Relaxed structures from a DFT study of Si2Cl6 adsorbed on α-cristobalite SiO2(101) with 4.9 single silanols per nm²

They can include metastable forms and reference structures, such as a clean host or a free molecule. Learned potentials proposed many of the starting structures, and made any amorphous part.

A slab (Cl6H16O64Si34), relaxed in r2SCAN+rVV10 with the first 40 atoms held:
120
Lattice="12.8567 0 0 -2.0524 12.6918 0 0 0 29" pbc="T T F"
H 7.08 2.814 5
H 3.353 5.987 5
H -0.375 9.16 5
H 8.755 12.333 5
H 1.73 0.184 5.474
H 10.859 3.357 5.474
H 7.132 6.53 5.474
H 3.405 9.703 5.474
O 5.86 1.102 6.332
O 2.133 4.275 6.332
O 11.262 7.448 6.332
O 7.535 10.621 6.332
Si 6.589 2.542 6.355
Si 2.862 5.715 6.355
Si -0.866 8.888 6.355
Si 8.264 12.061 6.355
Si 2.254 0.294 6.843
O 9.267 0.518 6.773
Si 11.383 3.467 6.843
O 5.539 3.691 6.773
Si 7.656 6.64 6.843
O 1.812 6.864 6.773
Si 3.929 9.813 6.843
O 10.941 10.037 6.773
O 0 2.816 6.898
O 9.129 5.989 6.898
O 5.402 9.162 6.898
O 1.675 12.335 6.898
Si 5.232 0.017 7.345
O 2.383 1.84 7.29
Si 1.505 3.19 7.345
O 11.512 5.013 7.29
Si 10.634 6.363 7.345
O 7.785 8.186 7.29
Si 6.907 9.536 7.345
O 4.058 11.358 7.29
O 7.806 2.577 7.414
O 4.078 5.75 7.414
O 0.351 8.923 7.414
O 9.48 12.096 7.414
Si 9.106 1.719 7.852
O 10.407 2.675 7.863
Si 5.378 4.89 7.851
O 6.678 5.849 7.864
Si 1.65 8.065 7.853
O 2.954 9.018 7.864
Si 10.78 11.238 7.853
O -0.775 12.194 7.863
O 5.253 0.666 8.819
O 1.526 3.835 8.822
O 10.656 7.008 8.822
O 6.907 10.174 8.829
O 5.196 4.289 9.34
O 8.923 1.145 9.351
O 1.446 7.499 9.352
O 10.591 10.668 9.354
O 0.066 2.183 10.243
O 9.174 5.368 10.235
O 1.748 11.689 10.226
Si 4.572 0.422 10.255
Si 0.853 3.598 10.264
Si 9.974 6.776 10.26
O 5.458 8.542 10.284
Si 6.248 9.956 10.283
O 3.542 1.621 10.584
O -0.162 4.81 10.594
O 8.968 7.995 10.588
O 5.246 11.173 10.632
Si 9.396 1.376 10.884
Si 5.661 4.512 10.876
Si 1.92 7.709 10.887
Si 11.064 10.885 10.889
O 10.862 0.761 11.148
O 7.136 3.921 11.15
O 3.387 7.087 11.117
O -0.32 10.279 11.138
O 9.523 2.946 11.235
O 5.764 6.086 11.209
O 2.048 9.273 11.268
O -1.674 12.451 11.26
O 5.73 0.459 11.383
Si 12.41 1.14 11.382
O 2.014 3.619 11.392
Si 8.681 4.315 11.372
O 11.13 6.785 11.393
Si 4.931 7.456 11.371
O 7.419 9.975 11.4
Si 1.227 10.658 11.372
Si 3.329 2.74 11.739
Si -0.401 5.927 11.744
Si 8.74 9.107 11.746
O 8.335 0.613 11.837
O 4.613 3.721 11.82
O 0.864 6.929 11.835
O 10.012 10.102 11.838
Si 5.007 12.313 11.762
O -0.214 1.823 12.844
O 8.923 4.99 12.837
O 1.454 11.364 12.825
O 5.141 8.06 12.871
H 0.691 1.778 13.184
O 2.978 2.013 13.153
H 9.831 4.948 13.169
O -0.748 5.201 13.16
H 6.062 8.141 13.159
O 8.387 8.381 13.159
H 2.352 11.307 13.181
O 4.631 11.662 13.202
H 3.355 1.14 13.312
H -0.355 4.338 13.333
H 8.762 7.511 13.333
H 5.197 11 13.611
Cl 2.998 5.582 14.147
Cl 6.3 5.607 14.705
Cl 2.716 9.198 14.938
Si 4.47 6.089 15.454
Cl 5.995 9.429 15.576
Si 4.272 8.384 15.963
Cl 4.199 5.032 17.173
Cl 3.896 8.582 17.954

A slab (Cl6H16O64Si34), relaxed in r2SCAN+rVV10 with the first 40 atoms held:
120
Lattice="12.8567 0 0 -2.0524 12.6918 0 0 0 29" pbc="T T F"
H 7.08 2.814 5
H 3.353 5.987 5
H -0.375 9.16 5
H 8.755 12.333 5
H 1.73 0.184 5.474
H 10.859 3.357 5.474
H 7.132 6.53 5.474
H 3.405 9.703 5.474
O 5.86 1.102 6.332
O 2.133 4.275 6.332
O 11.262 7.448 6.332
O 7.535 10.621 6.332
Si 6.589 2.542 6.355
Si 2.862 5.715 6.355
Si -0.866 8.888 6.355
Si 8.264 12.061 6.355
Si 2.254 0.294 6.843
O 9.267 0.518 6.773
Si 11.383 3.467 6.843
O 5.539 3.691 6.773
Si 7.656 6.64 6.843
O 1.812 6.864 6.773
Si 3.929 9.813 6.843
O 10.941 10.037 6.773
O 0 2.816 6.898
O 9.129 5.989 6.898
O 5.402 9.162 6.898
O 1.675 12.335 6.898
Si 5.232 0.017 7.345
O 2.383 1.84 7.29
Si 1.505 3.19 7.345
O 11.512 5.013 7.29
Si 10.634 6.363 7.345
O 7.785 8.186 7.29
Si 6.907 9.536 7.345
O 4.058 11.358 7.29
O 7.806 2.577 7.414
O 4.078 5.75 7.414
O 0.351 8.923 7.414
O 9.48 12.096 7.414
Si 10.774 11.237 7.85
Si 9.107 1.719 7.853
O 10.408 2.676 7.863
Si 5.378 4.892 7.856
O 6.68 5.846 7.864
Si 1.651 8.068 7.853
O 2.955 9.02 7.864
O -0.774 12.187 7.866
O 5.264 0.629 8.837
O 1.527 3.823 8.827
O 10.664 7.001 8.824
O 6.931 10.173 8.825
O 10.526 10.663 9.338
O 8.927 1.151 9.354
O 5.184 4.333 9.361
O 1.458 7.522 9.362
O 0.101 2.122 10.235
O 9.2 5.321 10.215
O 5.482 8.499 10.237
Si 4.606 0.382 10.287
Si 0.864 3.55 10.268
Si 9.984 6.737 10.257
Si 6.265 9.92 10.267
O 1.731 11.675 10.26
O 3.599 1.605 10.604
O -0.171 4.744 10.61
O 8.96 7.936 10.594
O 5.246 11.121 10.608
Si 9.395 1.356 10.893
Si 5.653 4.53 10.901
Si 1.918 7.706 10.904
Si 11.035 10.834 10.864
O -0.35 10.193 11.005
O 10.868 0.749 11.142
O 7.129 3.927 11.139
O 3.397 7.111 11.14
O 9.508 2.922 11.278
O 5.759 6.092 11.302
O -1.682 12.39 11.275
O 5.755 0.381 11.421
Si 12.422 1.095 11.38
O 2.025 3.576 11.393
Si 8.677 4.3 11.37
O 11.14 6.745 11.389
Si 4.944 7.481 11.385
O 2.007 9.258 11.357
O 7.427 9.928 11.392
Si 1.16 10.635 11.362
Si -0.396 5.88 11.742
Si 8.736 9.051 11.75
O 8.338 0.578 11.828
Si 3.35 2.717 11.753
O 4.606 3.735 11.844
O 0.876 6.875 11.818
O 10.016 10.038 11.838
Si 5.044 12.232 11.779
O -0.196 1.787 12.837
O 8.902 5.018 12.819
O 5.149 8.195 12.839
O 1.277 11.409 12.79
H 0.71 1.748 13.173
O 3.009 1.98 13.164
H 9.797 4.954 13.178
O -0.731 5.177 13.173
H 6.048 8.17 13.194
O 8.399 8.313 13.161
H 4.908 10.543 13.224
O 4.87 11.506 13.214
H 3.374 1.096 13.291
H -0.364 4.301 13.337
H 8.698 7.402 13.265
H 1.523 10.887 13.562
Cl 2.73 5.455 14.187
Cl -0.549 8.497 14.341
Cl 2.54 9.406 15.124
Si 0.953 8.227 15.683
Si 1.782 6.05 15.877
Cl 0.297 4.747 16.356
Cl 3.128 6.124 17.403
Cl 0.307 8.81 17.52

A slab (Cl6H16O64Si34), relaxed in r2SCAN+rVV10 with the first 40 atoms held:
120
Lattice="12.8567 0 0 -2.0524 12.6918 0 0 0 29" pbc="T T F"
H 7.08 2.814 5
H 3.353 5.987 5
H -0.375 9.16 5
H 8.755 12.333 5
H 1.73 0.184 5.474
H 10.859 3.357 5.474
H 7.132 6.53 5.474
H 3.405 9.703 5.474
O 5.86 1.102 6.332
O 2.133 4.275 6.332
O 11.262 7.448 6.332
O 7.535 10.621 6.332
Si 6.589 2.542 6.355
Si 2.862 5.715 6.355
Si -0.866 8.888 6.355
Si 8.264 12.061 6.355
Si 2.254 0.294 6.843
O 9.267 0.518 6.773
Si 11.383 3.467 6.843
O 5.539 3.691 6.773
Si 7.656 6.64 6.843
O 1.812 6.864 6.773
Si 3.929 9.813 6.843
O 10.941 10.037 6.773
O 0 2.816 6.898
O 9.129 5.989 6.898
O 5.402 9.162 6.898
O 1.675 12.335 6.898
Si 5.232 0.017 7.345
O 2.383 1.84 7.29
Si 1.505 3.19 7.345
O 11.512 5.013 7.29
Si 10.634 6.363 7.345
O 7.785 8.186 7.29
Si 6.907 9.536 7.345
O 4.058 11.358 7.29
O 7.806 2.577 7.414
O 4.078 5.75 7.414
O 0.351 8.923 7.414
O 9.48 12.096 7.414
Si 9.106 1.719 7.851
O 10.408 2.675 7.864
Si 5.378 4.892 7.853
O 6.679 5.849 7.863
Si 1.651 8.064 7.853
O 2.952 9.021 7.863
Si 10.78 11.237 7.852
O -0.776 12.194 7.864
O 5.245 0.657 8.825
O 1.512 3.838 8.822
O 10.657 7.016 8.818
O 6.914 10.178 8.826
O 8.92 1.142 9.349
O 5.194 4.311 9.349
O 10.593 10.653 9.347
O 1.464 7.487 9.351
O 9.175 5.371 10.22
Si 4.566 0.433 10.267
O 0.064 2.188 10.258
Si 0.842 3.609 10.267
Si 9.968 6.782 10.251
O 5.438 8.553 10.265
Si 6.24 9.959 10.272
O 1.72 11.713 10.257
O 3.558 1.653 10.592
O -0.176 4.816 10.605
O 8.95 7.992 10.574
O 5.245 11.185 10.608
Si 9.386 1.382 10.882
Si 5.66 4.543 10.885
Si 1.927 7.709 10.889
Si 11.058 10.872 10.885
O 10.851 0.767 11.15
O 9.513 2.954 11.22
O 7.13 3.938 11.154
O 5.777 6.114 11.23
O 3.394 7.098 11.156
O 2.049 9.279 11.245
O -0.328 10.27 11.152
O -1.688 12.442 11.238
O 5.722 0.457 11.399
Si 12.402 1.13 11.378
O 2.008 3.642 11.388
Si 8.679 4.326 11.364
O 11.121 6.802 11.385
Si 4.941 7.486 11.389
O 7.407 9.974 11.396
Si 1.218 10.654 11.385
Si 3.329 2.776 11.74
Si -0.411 5.944 11.747
Si 8.725 9.101 11.735
O 8.319 0.625 11.832
O 4.602 3.767 11.833
O 0.863 6.936 11.833
O 10.003 10.088 11.828
Si 5.005 12.309 11.753
O 8.93 5.009 12.823
O -0.21 1.78 12.855
O 5.176 8.129 12.864
O 1.449 11.316 12.856
H 0.721 1.827 13.125
H 9.845 4.987 13.14
O 8.374 8.372 13.149
O 2.958 2.068 13.157
O -0.789 5.249 13.171
H 6.085 8.1 13.192
H 2.353 11.274 13.196
O 4.659 11.614 13.183
H 8.778 7.516 13.328
H 3.359 1.221 13.377
H -0.334 4.447 13.446
H 5.176 10.851 13.459
Cl 8.457 11.859 14.18
Cl 9.812 2.4 14.62
Cl -0.81 12.508 15.108
Si 10.617 0.737 15.467
Cl 0.57 3.02 15.773
Si 0.001 1.085 16.108
Cl 9.53 0.283 17.129
Cl 0.187 0.723 18.101

A slab (Cl6H16O64Si34), relaxed in r2SCAN+rVV10 with the first 40 atoms held:
120
Lattice="12.8567 0 0 -2.0524 12.6918 0 0 0 29" pbc="T T F"
H 7.08 2.814 5
H 3.353 5.987 5
H -0.375 9.16 5
H 8.755 12.333 5
H 1.73 0.184 5.474
H 10.859 3.357 5.474
H 7.132 6.53 5.474
H 3.405 9.703 5.474
O 5.86 1.102 6.332
O 2.133 4.275 6.332
O 11.262 7.448 6.332
O 7.535 10.621 6.332
Si 6.589 2.542 6.355
Si 2.862 5.715 6.355
Si -0.866 8.888 6.355
Si 8.264 12.061 6.355
Si 2.254 0.294 6.843
O 9.267 0.518 6.773
Si 11.383 3.467 6.843
O 5.539 3.691 6.773
Si 7.656 6.64 6.843
O 1.812 6.864 6.773
Si 3.929 9.813 6.843
O 10.941 10.037 6.773
O 0 2.816 6.898
O 9.129 5.989 6.898
O 5.402 9.162 6.898
O 1.675 12.335 6.898
Si 5.232 0.017 7.345
O 2.383 1.84 7.29
Si 1.505 3.19 7.345
O 11.512 5.013 7.29
Si 10.634 6.363 7.345
O 7.785 8.186 7.29
Si 6.907 9.536 7.345
O 4.058 11.358 7.29
O 7.806 2.577 7.414
O 4.078 5.75 7.414
O 0.351 8.923 7.414
O 9.48 12.096 7.414
Si 9.105 1.718 7.853
O 10.407 2.675 7.864
Si 5.378 4.891 7.852
O 6.679 5.848 7.864
Si 1.651 8.065 7.851
O 2.953 9.021 7.863
Si 10.78 11.237 7.852
O -0.775 12.194 7.863
O 5.256 0.67 8.818
O 1.51 3.831 8.827
O 10.647 7.004 8.825
O 6.915 10.184 8.822
O 5.191 4.307 9.348
O 1.465 7.488 9.348
O 10.595 10.654 9.348
O 8.918 1.14 9.351
O 1.721 11.715 10.218
Si 4.567 0.434 10.251
O 0.039 2.205 10.27
Si 0.84 3.612 10.275
O 9.18 5.363 10.255
Si 9.969 6.777 10.267
O 5.472 8.53 10.257
Si 6.247 9.953 10.267
O 3.55 1.644 10.574
O -0.155 4.838 10.614
O 8.959 7.994 10.593
O 5.226 11.157 10.606
Si 9.383 1.36 10.889
Si 5.658 4.524 10.885
Si 1.934 7.728 10.88
Si 11.064 10.884 10.883
O 7.129 3.922 11.148
O 3.399 7.111 11.144
O -0.322 10.28 11.149
O 10.85 0.748 11.153
O 9.505 2.929 11.246
O 5.768 6.094 11.241
O 2.063 9.3 11.219
O -1.676 12.455 11.228
O 5.721 0.453 11.385
Si 12.397 1.135 11.39
O 2.009 3.628 11.396
Si 8.675 4.306 11.384
O 11.126 6.802 11.398
Si 4.949 7.474 11.377
O 7.413 9.986 11.388
Si 1.225 10.67 11.361
Si 3.326 2.753 11.736
Si 8.732 9.118 11.741
Si 4.992 12.287 11.748
O 8.319 0.586 11.833
O 4.605 3.738 11.829
Si -0.394 5.966 11.755
O 0.868 6.972 11.831
O 10.007 10.107 11.832
O 1.474 11.353 12.821
O -0.229 1.771 12.868
O 8.904 4.969 12.854
O 5.188 8.127 12.853
O 2.975 2.024 13.149
H 6.118 8.174 13.126
H 2.389 11.33 13.139
H 0.68 1.748 13.195
H 9.807 4.926 13.197
O -0.74 5.279 13.189
O 8.361 8.41 13.158
O 4.614 11.592 13.171
H 3.378 1.168 13.328
H 8.755 7.559 13.372
H 5.065 10.786 13.444
H -0.202 4.541 13.488
Cl 3.031 5.503 14.171
Cl 2.354 8.74 14.618
Cl 6.628 6.14 15.091
Si 3.147 7.07 15.462
Cl 5.964 9.339 15.786
Si 5.39 7.403 16.103
Cl 2.057 6.619 17.122
Cl 5.575 7.021 18.093
